Relaxed crystal structures

Ga7BN8 (Cm), relaxed in HSE06:
{"group": "Cm", "cell": {"a": 10.111, "b": 6.215, "c": 7.372, "beta": 133.05}, "sites": [["Ga", "2a", 0, 0, 0], ["Ga", "2a", 0.0977, 0, 0.6767], ["Ga", "2a", 0.519, 0, 0.0025], ["Ga", "4b", 0.2665, 0.2507, 0.5138], ["Ga", "4b", 0.345, 0.2443, 0.174], ["B", "2a", 0.5936, 0, 0.6744], ["N", "2a", 0.3291, 0, 0.0041], ["N", "2a", 0.4302, 0, 0.6711], ["N", "2a", 0.7917, 0, 0.9683], ["N", "2a", 0.9103, 0, 0.6754], ["N", "4b", 0.0779, 0.2779, 0.5272], ["N", "4b", 0.1548, 0.2451, 0.1755]]}

La2AlBN4 (I-4), relaxed in HSE06:
{"group": "I-4", "cell": {"a": 5.387, "c": 6.797}, "sites": [["B", "2a", 0, 0, 0], ["Al", "2c", 0, 0.5, 0.25], ["La", "2b", 0, 0, 0.5], ["La", "2d", 0, 0.5, 0.75], ["N", "8g", 0.1401, 0.2222, 0.1195]]}

Y2AlBN4 (I-4), relaxed in HSE06:
{"group": "I-4", "cell": {"a": 5.217, "c": 6.519}, "sites": [["B", "2a", 0, 0, 0], ["Al", "2c", 0, 0.5, 0.25], ["Y", "2b", 0, 0, 0.5], ["Y", "2d", 0, 0.5, 0.75], ["N", "8g", 0.1606, 0.2217, 0.1196]]}

LaBN2 (R-3c), relaxed in HSE06:
{"group": "R-3c", "cell": {"a": 12.215, "c": 7.203}, "sites": [["La", "18e", 0.4543, 0, 0.25], ["B", "18e", 0.1187, 0, 0.25], ["N", "18e", 0.2396, 0, 0.25], ["N", "18e", 0.8788, 0, 0.25]]}

CuSi2BN4 (Pmn21), relaxed in HSE06:
{"group": "Pmn2_1", "cell": {"a": 5.903, "b": 4.873, "c": 4.748}, "sites": [["Si", "4b", 0.2501, 0.325, 0], ["Cu", "2a", 0.5, 0.8393, 1.0129], ["B", "2a", 0, 0.8111, -0.0022], ["N", "4b", 0.208, 0.6583, 0.8678], ["N", "2a", 0, 0.1305, 0.9324], ["N", "2a", 0.5, 0.2228, 0.8316]]}

CuZn2Si4BN8 (Pmn21), relaxed in HSE06:
{"group": "Pmn2_1", "cell": {"a": 5.923, "b": 10.396, "c": 4.872}, "sites": [["Cu", "2a", 0, 0.0814, 0.513], ["B", "2a", 0.5, 0.0861, 0.4929], ["Si", "4b", 0.2557, 0.1502, -0.0054], ["Si", "4b", 0.2531, 0.3133, 0.5067], ["Zn", "2a", 0, 0.4144, 0.0009], ["Zn", "2a", 0.5, 0.4148, 0.0014], ["N", "2a", 0, 0.0637, 0.9241], ["N", "2a", 0.5, 0.0938, 0.8274], ["N", "4b", 0.2902, 0.1597, 0.3582], ["N", "4b", 0.2451, 0.304, 0.8601], ["N", "2a", 0, 0.3894, 0.408], ["N", "2a", 0.5, 0.3991, 0.4162]]}

CuZnBeSi4BN8 (Pmn21), relaxed in HSE06:
{"group": "Pmn2_1", "cell": {"a": 5.885, "b": 10.049, "c": 4.79}, "sites": [["Cu", "2a", 0, 0.0809, 0.513], ["B", "2a", 0.5, 0.0904, 0.4961], ["Si", "4b", 0.2518, 0.1573, -0.0025], ["Si", "4b", 0.2516, 0.3253, 0.5062], ["Be", "2a", 0, 0.4065, 0.0042], ["Zn", "2a", 0.5, 0.419, 0.0044], ["N", "2a", 0, 0.0647, 0.9283], ["N", "2a", 0.5, 0.1027, 0.8305], ["N", "4b", 0.2908, 0.1656, 0.3636], ["N", "4b", 0.2258, 0.3188, 0.8686], ["N", "2a", 0, 0.3913, 0.3697], ["N", "2a", 0.5, 0.4188, 0.4271]]}

CuZnAl2Si3BN8 (Pc), relaxed in HSE06:
{"group": "Pn", "cell": {"a": 6.081, "b": 10.186, "c": 4.875, "beta": 90.06}, "sites": [["Cu", "2a", 0, 0.0798, 0.503], ["Si", "2a", 0.4987, 0.0926, 0.4929], ["Al", "2a", 0.2421, 0.1724, -0.0096], ["Si", "2a", 0.7539, 0.1697, -0.0051], ["Si", "2a", 0.2448, 0.344, 0.4919], ["Al", "2a", 0.7531, 0.3402, 0.4918], ["B", "2a", -0.0011, 0.4119, -0.0085], ["Zn", "2a", 0.4986, 0.4177, -0.0079], ["N", "2a", 0.985, 0.0739, 0.9179], ["N", "2a", 0.512, 0.1139, 0.8454], ["N", "2a", 0.2778, 0.183, 0.3733], ["N", "2a", 0.7215, 0.1701, 0.348], ["N", "2a", 0.2069, 0.3443, 0.8521], ["N", "2a", 0.7908, 0.332, 0.8819], ["N", "2a", 0.0118, 0.4016, 0.3228], ["N", "2a", 0.4857, 0.4354, 0.4122]]}

CuZnGa2Si3BN8 (Pc), relaxed in HSE06:
{"group": "Pn", "cell": {"a": 6.117, "b": 10.257, "c": 4.921, "beta": 90.12}, "sites": [["Cu", "2a", 0, 0.0789, 0.503], ["Si", "2a", 0.4997, 0.0926, 0.4937], ["Ga", "2a", 0.243, 0.1728, -0.0079], ["Si", "2a", 0.7549, 0.1686, -0.004], ["Si", "2a", 0.2452, 0.3449, 0.4926], ["Ga", "2a", 0.7537, 0.3403, 0.4944], ["B", "2a", -0.0009, 0.4123, -0.0083], ["Zn", "2a", 0.4992, 0.4184, -0.0069], ["N", "2a", 0.981, 0.0721, 0.9145], ["N", "2a", 0.5179, 0.1125, 0.8424], ["N", "2a", 0.2786, 0.1839, 0.3833], ["N", "2a", 0.7222, 0.1662, 0.3452], ["N", "2a", 0.207, 0.3483, 0.8497], ["N", "2a", 0.7915, 0.3312, 0.8915], ["N", "2a", 0.017, 0.4032, 0.3194], ["N", "2a", 0.4809, 0.4373, 0.4087]]}

CuMgGa2Si3BN8 (Pc), relaxed in HSE06:
{"group": "Pn", "cell": {"a": 6.163, "b": 10.279, "c": 4.91, "beta": 90.16}, "sites": [["Cu", "2a", 0, 0.0781, 0.503], ["Si", "2a", 0.4994, 0.0926, 0.4948], ["Ga", "2a", 0.2404, 0.1722, -0.0077], ["Si", "2a", 0.7556, 0.1682, -0.0031], ["Si", "2a", 0.2436, 0.3432, 0.495], ["Ga", "2a", 0.754, 0.3385, 0.4961], ["B", "2a", -0.0022, 0.4107, -0.0053], ["Mg", "2a", 0.4986, 0.4179, -0.0139], ["N", "2a", 0.9801, 0.0717, 0.916], ["N", "2a", 0.5174, 0.1141, 0.8442], ["N", "2a", 0.2791, 0.1828, 0.3841], ["N", "2a", 0.7216, 0.1649, 0.3469], ["N", "2a", 0.2036, 0.3476, 0.8511], ["N", "2a", 0.792, 0.3301, 0.8942], ["N", "2a", 0.0163, 0.4004, 0.3224], ["N", "2a", 0.4793, 0.4361, 0.4156]]}

CuZnAl2GeSi2BN8 (Pc), relaxed in HSE06:
{"group": "Pn", "cell": {"a": 6.132, "b": 10.261, "c": 4.919, "beta": 89.92}, "sites": [["Cu", "2a", 0, 0.0779, 0.503], ["Si", "2a", 0.5063, 0.0908, 0.492], ["Al", "2a", 0.2505, 0.1683, -0.0071], ["Si", "2a", 0.7607, 0.17, -0.007], ["Ge", "2a", 0.2518, 0.3433, 0.4949], ["Al", "2a", 0.7587, 0.3395, 0.4923], ["B", "2a", 0.0064, 0.4104, -0.0061], ["Zn", "2a", 0.5073, 0.4171, -0.0071], ["N", "2a", 0.9916, 0.0747, 0.9173], ["N", "2a", 0.5203, 0.1146, 0.8419], ["N", "2a", 0.2814, 0.1734, 0.3714], ["N", "2a", 0.7252, 0.1704, 0.3448], ["N", "2a", 0.2154, 0.341, 0.8733], ["N", "2a", 0.7987, 0.3313, 0.8792], ["N", "2a", 0.0073, 0.4042, 0.3198], ["N", "2a", 0.5034, 0.4394, 0.4071]]}

CuCdAl2Si3BN8 (Pc), relaxed in HSE06:
{"group": "Pn", "cell": {"a": 6.179, "b": 10.273, "c": 4.934, "beta": 90.05}, "sites": [["Cu", "2a", 0, 0.0791, 0.503], ["Si", "2a", 0.4999, 0.0924, 0.4933], ["Al", "2a", 0.2416, 0.1694, -0.0086], ["Si", "2a", 0.7554, 0.1668, -0.0054], ["Si", "2a", 0.2427, 0.3394, 0.4941], ["Al", "2a", 0.7538, 0.335, 0.4945], ["B", "2a", -0.0025, 0.4047, -0.0055], ["Cd", "2a", 0.4973, 0.4177, -0.0028], ["N", "2a", 0.9853, 0.0725, 0.9186], ["N", "2a", 0.5133, 0.1147, 0.8438], ["N", "2a", 0.2815, 0.1804, 0.3725], ["N", "2a", 0.7204, 0.1673, 0.3456], ["N", "2a", 0.1946, 0.3377, 0.8464], ["N", "2a", 0.7993, 0.3257, 0.877], ["N", "2a", 0.0113, 0.3875, 0.3173], ["N", "2a", 0.4836, 0.4358, 0.4394]]}

CuBeGa2Si3BN8 (Pc), relaxed in HSE06:
{"group": "Pn", "cell": {"a": 5.998, "b": 10.172, "c": 4.84, "beta": 90.19}, "sites": [["Cu", "2a", 0, 0.079, 0.503], ["Si", "2a", 0.4974, 0.0925, 0.4929], ["Ga", "2a", 0.2438, 0.1772, -0.01], ["Si", "2a", 0.7531, 0.1725, -0.0044], ["Si", "2a", 0.2491, 0.3507, 0.4887], ["Ga", "2a", 0.7529, 0.3457, 0.4911], ["B", "2a", 0.0016, 0.4196, -0.0144], ["Be", "2a", 0.4973, 0.4256, -0.0108], ["N", "2a", 0.9808, 0.074, 0.9146], ["N", "2a", 0.5162, 0.111, 0.8446], ["N", "2a", 0.2736, 0.1875, 0.385], ["N", "2a", 0.7229, 0.1694, 0.3481], ["N", "2a", 0.2276, 0.3567, 0.8568], ["N", "2a", 0.7804, 0.3386, 0.8964], ["N", "2a", 0.0175, 0.4216, 0.3279], ["N", "2a", 0.4837, 0.4372, 0.369]]}

CuZnAl2Si3BN8 (P-4), relaxed in HSE06:
{"group": "P-4", "cell": {"a": 4.307, "c": 8.081}, "sites": [["Cu", "1a", 0, 0, 0], ["B", "1b", 0, 0, 0.5], ["Si", "1c", 0.5, 0.5, 0], ["Zn", "1d", 0.5, 0.5, 0.5], ["Al", "2g", 0, 0.5, 0.2583], ["Si", "2g", 0, 0.5, 0.7408], ["N", "4h", 0.2965, 0.2672, 0.1374], ["N", "4h", 0.2234, 0.8042, 0.3808]]}

CuZnAl2GeSi2BN8 (P2), relaxed in HSE06:
{"group": "P2", "cell": {"a": 4.342, "b": 8.157, "c": 4.343, "beta": 89.91}, "sites": [["Cu", "1a", 0, 0, 0], ["B", "1a", 0, 0.509, 0], ["Si", "1d", 0.5, 0.9997, 0.5], ["Zn", "1d", 0.5, 0.5093, 0.5], ["Al", "1c", 0.5, 0.2624, 0], ["Al", "1b", 0, 0.7464, 0.5], ["Si", "1c", 0.5, 0.745, 0], ["Ge", "1b", 0, 0.2636, 0.5], ["N", "2e", 0.2782, 0.1343, 0.2851], ["N", "2e", 0.7938, 0.3919, 0.2124], ["N", "2e", 0.7035, 0.8642, 0.2682], ["N", "2e", 0.7781, 0.6259, 0.8032]]}
